Relaxed structures from a DFT study of Au on C's site in SiC (P63mc); 4H polytype, hexagonal (h) C site

They can include metastable forms, forms that only their symmetry keeps from distorting, and reference structures, such as a clean host or a free molecule. Many lattices were held, and may come from another functional.

A supercell with the defect (1 Au, 35 C and 36 Si atoms, charge +1), relaxed in r2SCAN:
72
Lattice="9.228 0 0 4.614 7.9917 0 0 0 10.0714" pbc="T T T"
Si 4.615 2.665 0.007
Si 3.079 5.324 0.007
Si 6.15 5.324 0.008
Si 9.228 5.327 0.003
Si 7.691 7.989 0.003
Si 10.766 7.989 0.003
C 1.61 2.703 1.772
C 7.62 2.703 1.772
C 4.615 7.909 1.773
C 3.073 0 1.896
C 6.156 0 1.896
C 4.615 2.661 1.891
C 3.076 5.326 1.891
C 6.153 5.327 1.891
C 9.229 5.322 1.896
Si 9.229 1.776 1.989
Si 3.071 1.784 2.493
Si 6.158 1.784 2.494
Si 4.615 4.438 2.507
Si 7.685 4.428 2.494
Si 10.773 4.428 2.494
Si 6.141 7.101 2.494
Si 9.229 7.102 2.519
Si 12.316 7.102 2.494
Au 9.229 1.771 4.225
C 3.082 1.77 4.407
C 6.146 1.771 4.406
C 4.615 4.437 4.407
C 7.691 4.443 4.407
C 10.767 4.444 4.407
C 6.158 7.097 4.407
C 9.229 7.101 4.413
C 12.299 7.099 4.407
Si 4.614 2.672 5.041
Si 3.086 5.321 5.041
Si 6.144 5.32 5.041
Si 9.229 5.332 5.045
Si 7.696 7.986 5.045
Si 10.761 7.987 5.045
Si 1.765 2.792 5.21
Si 7.464 2.792 5.21
Si 4.615 7.727 5.213
C 4.613 2.66 6.917
C 3.076 5.327 6.918
C 6.155 5.325 6.918
C 9.229 5.329 6.921
C 7.693 7.987 6.921
C 10.764 7.988 6.921
C 1.571 2.681 7.011
C 7.658 2.68 7.011
C 4.615 7.951 7.013
Si 1.557 0.875 7.574
Si 4.614 0.885 7.563
Si 7.673 0.875 7.574
Si 3.114 3.571 7.59
Si 6.116 3.571 7.59
Si 9.229 3.571 7.574
Si 4.615 6.17 7.591
Si 7.691 6.213 7.563
Si 10.766 6.214 7.563
C 1.548 0.881 9.438
C 7.681 0.881 9.438
C 3.11 3.569 9.436
C 6.119 3.569 9.436
C 9.228 3.56 9.438
C 4.615 6.175 9.437
C 4.615 0.888 9.453
C 7.689 6.213 9.453
C 10.769 6.212 9.453
Si 1.571 2.681 10.001
Si 7.658 2.681 10.001
Si 4.615 7.952 10.002

A supercell with the defect (1 Au, 127 C and 128 Si atoms, charge +1), relaxed in r2SCAN:
256
Lattice="12.304 0 0 6.152 10.6556 0 0 0 20.1428" pbc="T T T"
C 6.157 10.548 1.737
C 1.605 2.695 1.757
C 10.717 2.691 1.773
C 3.07 0 1.886
C 9.237 0.001 1.887
C 4.618 2.662 1.879
C 7.692 2.661 1.88
C 3.08 5.323 1.876
C 6.154 5.323 1.879
C 9.229 5.321 1.878
C 12.305 5.317 1.888
C 4.615 7.979 1.873
C 7.692 7.979 1.875
C 10.766 7.988 1.886
C 13.843 7.989 1.886
C 12.305 10.653 1.886
Si 12.325 1.73 2.006
Si 3.072 1.785 2.491
Si 6.155 1.776 2.504
Si 9.24 1.785 2.495
Si 4.617 4.438 2.505
Si 7.691 4.437 2.506
Si 10.763 4.425 2.494
Si 13.851 4.426 2.486
Si 6.154 7.098 2.503
Si 9.229 7.097 2.504
Si 12.306 7.099 2.513
Si 15.383 7.098 2.501
Si 7.681 9.756 2.485
Si 10.765 9.767 2.512
Si 13.847 9.767 2.512
Si 16.933 9.757 2.481
Au 12.274 1.83 4.241
C 3.084 1.781 4.412
C 6.153 1.775 4.408
C 9.221 1.783 4.416
C 4.619 4.445 4.409
C 7.689 4.446 4.41
C 10.754 4.46 4.417
C 13.85 4.458 4.408
C 6.155 7.102 4.408
C 9.229 7.108 4.408
C 12.305 7.105 4.413
C 15.379 7.108 4.405
C 7.694 9.754 4.406
C 10.763 9.772 4.412
C 13.847 9.773 4.412
C 16.913 9.757 4.403
Si 3.077 -0.001 5.045
Si 9.226 0.001 5.047
Si 4.639 2.678 5.047
Si 7.664 2.681 5.049
Si 3.1 5.348 5.045
Si 6.153 5.33 5.04
Si 12.301 5.336 5.048
Si 9.206 5.352 5.044
Si 4.612 7.964 5.042
Si 7.697 7.967 5.039
Si 10.767 7.995 5.037
Si 13.84 7.996 5.037
Si 12.304 10.654 5.038
Si 1.764 2.807 5.224
Si 6.152 10.41 5.177
Si 10.518 2.821 5.258
C 3.074 0.005 6.929
C 6.152 0.004 6.925
C 9.229 0.005 6.93
C 4.616 2.671 6.935
C 7.684 2.672 6.938
C 3.08 5.333 6.934
C 6.151 5.332 6.929
C 9.221 5.335 6.935
C 12.303 5.33 6.933
C 4.614 7.993 6.93
C 7.688 7.994 6.928
C 10.765 7.994 6.924
C 13.842 7.995 6.924
C 1.573 2.69 7.033
C 6.152 10.635 6.995
C 10.719 2.697 7.058
Si 1.552 0.885 7.595
Si 4.617 0.89 7.566
Si 7.684 0.891 7.567
Si 10.749 0.886 7.598
Si 3.11 3.576 7.623
Si 6.149 3.557 7.572
Si 9.183 3.581 7.633
Si 12.301 3.572 7.606
Si 4.615 6.219 7.569
Si 7.685 6.221 7.569
Si 10.761 6.222 7.568
Si 13.842 6.222 7.566
Si 6.151 8.85 7.605
Si 9.229 8.88 7.564
Si 12.302 8.882 7.559
Si 15.376 8.88 7.564
C 12.301 8.881 9.448
C 1.536 0.888 9.47
C 4.611 0.891 9.454
C 7.687 0.892 9.455
C 10.761 0.888 9.473
C 3.088 3.562 9.49
C 6.148 3.555 9.459
C 9.205 3.566 9.498
C 12.301 3.557 9.478
C 4.612 6.218 9.456
C 7.685 6.219 9.457
C 10.761 6.216 9.456
C 13.84 6.216 9.455
C 6.149 8.871 9.477
C 9.224 8.881 9.452
C 15.378 8.881 9.453
Si 3.078 0 10.085
Si 6.15 0.001 10.078
Si 9.222 0 10.086
Si 12.302 -0.001 10.092
Si 1.541 2.669 10.094
Si 4.62 2.665 10.095
Si 7.678 2.665 10.098
Si 10.758 2.67 10.094
Si 6.15 5.331 10.084
Si 9.221 5.34 10.097
Si 12.302 5.336 10.089
Si 15.381 5.338 10.094
Si 7.692 7.991 10.089
Si 10.765 7.995 10.078
Si 13.839 7.995 10.077
Si 16.912 7.99 10.089
C 0 0.001 11.968
C 3.078 0 11.964
C 6.151 0 11.96
C 9.225 0 11.964
C 1.539 2.666 11.969
C 4.617 2.663 11.97
C 7.685 2.663 11.972
C 10.764 2.666 11.97
C 6.152 5.33 11.963
C 9.227 5.335 11.972
C 12.303 5.333 11.966
C 15.38 5.334 11.969
C 7.692 7.993 11.966
C 10.767 7.994 11.959
C 13.84 7.994 11.959
C 16.915 7.992 11.966
Si 3.078 1.777 12.595
Si 6.152 1.773 12.599
Si 9.226 1.777 12.596
Si 12.304 1.778 12.595
Si 4.615 4.442 12.596
Si 7.69 4.442 12.597
Si 10.766 4.445 12.596
Si 13.842 4.444 12.595
Si 6.153 7.105 12.594
Si 9.232 7.109 12.596
Si 12.305 7.109 12.593
Si 15.377 7.108 12.595
Si 7.692 9.769 12.594
Si 10.769 9.768 12.593
Si 13.84 9.768 12.593
Si 16.917 9.769 12.594
C 3.08 1.776 14.481
C 6.155 1.773 14.482
C 9.229 1.776 14.481
C 12.307 1.777 14.48
C 4.617 4.441 14.482
C 7.692 4.441 14.483
C 10.769 4.443 14.481
C 13.844 4.443 14.48
C 6.155 7.105 14.481
C 9.234 7.107 14.48
C 12.307 7.108 14.481
C 15.379 7.107 14.478
C 7.695 9.768 14.479
C 10.771 9.768 14.481
C 13.842 9.768 14.481
C 16.919 9.768 14.479
Si 1.541 2.665 15.096
Si 4.619 2.662 15.099
Si 7.689 2.662 15.1
Si 10.767 2.665 15.097
Si 6.154 5.328 15.103
Si 9.231 5.331 15.099
Si 12.306 5.332 15.1
Si 15.381 5.332 15.098
Si 7.696 7.99 15.097
Si 10.769 7.993 15.106
Si 13.842 7.993 15.105
Si 16.916 7.99 15.097
Si 6.154 10.654 15.096
Si 9.233 10.654 15.099
Si 12.306 10.654 15.106
Si 15.379 10.654 15.1
C 1.543 2.664 16.977
C 4.621 2.659 16.979
C 7.687 2.659 16.981
C 10.764 2.664 16.978
C 6.154 5.325 16.988
C 9.23 5.331 16.98
C 12.306 5.331 16.982
C 15.381 5.332 16.978
C 7.698 7.985 16.976
C 10.769 7.99 16.992
C 13.842 7.99 16.992
C 16.913 7.985 16.976
C 6.154 10.648 16.976
C 9.235 10.65 16.981
C 12.306 10.652 16.992
C 15.377 10.651 16.982
Si 1.544 0.882 17.592
Si 4.615 0.885 17.615
Si 7.69 0.885 17.616
Si 10.762 0.882 17.594
Si 6.153 3.548 17.613
Si 3.09 3.556 17.59
Si 9.218 3.555 17.594
Si 12.305 3.554 17.595
Si 4.614 6.212 17.611
Si 7.692 6.212 17.612
Si 10.767 6.213 17.616
Si 13.843 6.213 17.615
Si 6.153 8.858 17.585
Si 9.229 8.876 17.614
Si 12.305 8.877 17.622
Si 15.38 8.876 17.614
C 1.544 0.877 19.477
C 4.614 0.883 19.513
C 7.69 0.883 19.513
C 10.761 0.877 19.479
C 6.153 3.546 19.508
C 3.103 3.561 19.465
C 9.205 3.558 19.471
C 12.305 3.554 19.481
C 4.614 6.208 19.505
C 7.691 6.207 19.507
C 10.766 6.21 19.513
C 13.842 6.21 19.513
C 6.152 8.835 19.455
C 9.227 8.873 19.512
C 12.303 8.875 19.517
C 15.38 8.874 19.512
Si 1.57 2.677 20.046
Si 6.154 10.604 20.035
Si 4.617 2.663 20.123
Si 7.69 2.662 20.125
Si 10.742 2.674 20.055
Si 3.081 5.322 20.121
Si 6.153 5.322 20.127
Si 9.226 5.321 20.124
Si 12.305 5.32 20.127
Si 4.617 7.98 20.118
Si 7.689 7.98 20.12
Si 10.766 7.987 20.135
Si 13.843 7.987 20.134
Si 9.226 10.652 20.125
Si 12.305 10.652 20.135
Si 15.383 10.652 20.125

A supercell with the defect (1 Au, 35 C and 36 Si atoms, charge +1), relaxed in HSE06 with r2SCAN's correction to the forces for the k-mesh:
72
Lattice="9.2062 0 0 4.6031 7.9728 0 0 0 10.0483" pbc="T T T"
Si 4.6 2.653 0.018
Si 6.132 5.312 0.005
Si 9.206 5.313 0.001
C 4.615 7.842 1.73
C 1.614 2.677 1.766
C 7.656 2.66 1.808
C 4.616 2.643 1.897
C 3.074 5.3 1.871
C 6.149 5.298 1.884
C 9.212 5.307 1.888
C 7.675 7.967 1.885
C 10.751 7.969 1.887
Si 9.272 1.685 2.01
Si 3.075 1.773 2.496
Si 6.163 1.775 2.502
Si 4.612 4.423 2.498
Si 7.682 4.412 2.491
Si 10.752 4.412 2.474
Si 6.141 7.071 2.48
Si 9.216 7.085 2.509
Si 12.292 7.073 2.47
Au 9.104 1.873 4.223
C 3.071 1.782 4.401
C 6.144 1.788 4.407
C 4.606 4.439 4.392
C 10.743 4.45 4.38
C 7.67 4.469 4.397
C 6.151 7.092 4.382
C 9.216 7.103 4.398
C 12.273 7.091 4.377
Si 3.077 0.005 5.026
Si 6.139 0.01 5.028
Si 4.602 2.676 5.029
Si 3.075 5.317 5.014
Si 6.128 5.322 5.023
Si 9.208 5.334 5.027
Si 4.609 7.758 5.113
Si 1.735 2.794 5.177
Si 7.399 2.855 5.28
C 3.074 -0.001 6.898
C 6.137 0.003 6.901
C 4.601 2.661 6.905
C 6.138 5.319 6.898
C 9.206 5.32 6.902
C 12.269 5.321 6.886
C 4.602 7.965 6.931
C 1.56 2.679 6.982
C 7.614 2.698 7.062
Si 1.551 0.877 7.537
Si 4.601 0.887 7.542
Si 7.651 0.883 7.548
Si 4.598 6.171 7.536
Si 7.669 6.201 7.54
Si 10.737 6.203 7.538
Si 3.098 3.564 7.563
Si 6.083 3.573 7.607
Si 9.201 3.564 7.561
C 1.537 0.871 9.401
C 4.6 0.881 9.428
C 7.665 0.869 9.413
C 9.207 3.546 9.424
C 3.098 3.552 9.408
C 4.599 6.151 9.378
C 7.666 6.191 9.426
C 10.738 6.194 9.424
C 6.1 3.554 9.45
Si 1.569 2.669 9.971
Si 7.653 2.664 9.994
Si 3.071 5.308 10.038
Si 4.604 7.915 9.95
Si 7.672 7.967 10.044
Si 10.741 7.968 10.047

A supercell with the defect (1 Au, 35 C and 36 Si atoms, charge +1), relaxed in HSE06 with r2SCAN's correction to the forces for the k-mesh:
72
Lattice="9.2062 0 0 4.6031 7.9728 0 0 0 10.0483" pbc="T T T"
Si 4.6 2.658 0.005
Si 3.068 5.311 0.005
Si 6.132 5.311 0.005
Si 9.203 5.314 0
Si 7.669 7.97 0
Si 10.736 7.97 0
C 1.605 2.698 1.76
C 7.601 2.698 1.76
C 4.603 7.89 1.76
C 3.065 0.001 1.889
C 6.14 0.001 1.889
C 4.603 2.655 1.885
C 6.139 5.315 1.885
C 9.206 5.311 1.889
C 12.273 5.315 1.885
Si 9.209 1.773 1.974
Si 3.063 1.784 2.484
Si 6.148 1.784 2.484
Si 4.606 4.431 2.497
Si 7.67 4.419 2.484
Si 10.748 4.419 2.484
Si 6.127 7.091 2.484
Si 9.209 7.089 2.509
Si 12.29 7.091 2.484
Au 9.212 1.778 4.207
C 3.077 1.775 4.392
C 6.141 1.775 4.392
C 4.609 4.435 4.392
C 7.679 4.439 4.392
C 10.745 4.439 4.392
C 6.147 7.092 4.392
C 9.212 7.093 4.399
C 12.277 7.092 4.392
Si 3.076 0 5.029
Si 6.135 0 5.029
Si 4.606 2.671 5.022
Si 3.08 5.314 5.022
Si 6.132 5.314 5.022
Si 9.209 5.324 5.029
Si 1.763 2.791 5.2
Si 7.448 2.791 5.2
Si 4.606 7.715 5.2
C 4.604 2.655 6.895
C 6.14 5.316 6.895
C 9.207 5.318 6.901
C 12.274 5.316 6.895
C 7.675 7.971 6.901
C 10.738 7.971 6.901
C 1.568 2.677 6.996
C 7.639 2.677 6.996
C 4.604 7.934 6.996
Si 4.601 0.883 7.542
Si 7.67 6.199 7.542
Si 10.738 6.199 7.542
Si 1.551 0.873 7.553
Si 7.651 0.873 7.553
Si 3.106 3.564 7.569
Si 6.096 3.564 7.569
Si 9.204 3.562 7.553
Si 4.601 6.154 7.569
C 1.537 0.875 9.413
C 4.597 0.883 9.427
C 7.656 0.875 9.413
C 9.2 3.549 9.413
C 3.098 3.559 9.41
C 6.096 3.559 9.41
C 4.597 6.155 9.41
C 7.663 6.195 9.427
C 10.736 6.195 9.427
Si 1.566 2.675 9.97
Si 7.634 2.675 9.97
Si 4.6 7.93 9.97

A supercell with the defect (1 Au, 35 C and 36 Si atoms, charge +1), relaxed in PBEsol with r2SCAN's correction to the forces for the k-mesh:
72
Lattice="9.2371 0 0 4.6185 7.9995 0 0 0 10.0796" pbc="T T T"
Si 4.615 2.666 0.005
Si 3.077 5.33 0.005
Si 6.152 5.33 0.005
Si 9.233 5.332 0
Si 7.695 7.996 0
Si 10.772 7.996 0
C 1.611 2.707 1.776
C 7.626 2.707 1.776
C 4.618 7.917 1.776
C 3.076 0.001 1.894
C 6.161 0.001 1.894
C 4.618 2.664 1.89
C 6.159 5.333 1.89
C 9.237 5.329 1.894
C 12.315 5.333 1.89
Si 9.24 1.779 1.966
Si 3.076 1.788 2.494
Si 6.166 1.788 2.494
Si 4.621 4.446 2.504
Si 7.695 4.437 2.494
Si 10.784 4.437 2.494
Si 6.15 7.113 2.494
Si 9.24 7.112 2.517
Si 12.329 7.113 2.494
Au 9.243 1.784 4.214
C 3.092 1.778 4.404
C 6.158 1.778 4.404
C 4.625 4.45 4.404
C 7.706 4.459 4.404
C 10.781 4.459 4.404
C 6.173 7.114 4.404
C 9.243 7.117 4.413
C 12.314 7.114 4.404
Si 3.088 0 5.046
Si 6.155 0 5.046
Si 4.622 2.682 5.04
Si 3.092 5.331 5.04
Si 6.151 5.331 5.04
Si 9.24 5.343 5.046
Si 1.777 2.805 5.209
Si 7.466 2.805 5.209
Si 4.622 7.733 5.209
C 4.619 2.663 6.918
C 6.162 5.334 6.918
C 9.238 5.336 6.924
C 12.314 5.334 6.918
C 7.701 7.998 6.924
C 10.774 7.998 6.924
C 1.57 2.683 7.014
C 7.668 2.683 7.014
C 4.619 7.965 7.014
Si 1.555 0.876 7.576
Si 4.617 0.885 7.566
Si 7.678 0.876 7.576
Si 3.115 3.575 7.59
Si 6.118 3.575 7.59
Si 9.235 3.574 7.576
Si 4.617 6.175 7.59
Si 7.696 6.22 7.566
Si 10.774 6.22 7.566
C 1.542 0.878 9.444
C 7.682 0.878 9.444
C 3.107 3.57 9.44
C 6.117 3.57 9.44
C 9.23 3.56 9.444
C 4.612 6.177 9.44
C 4.612 0.886 9.457
C 7.689 6.215 9.457
C 10.772 6.215 9.457
Si 1.568 2.683 10.004
Si 7.661 2.683 10.004
Si 4.615 7.96 10.004
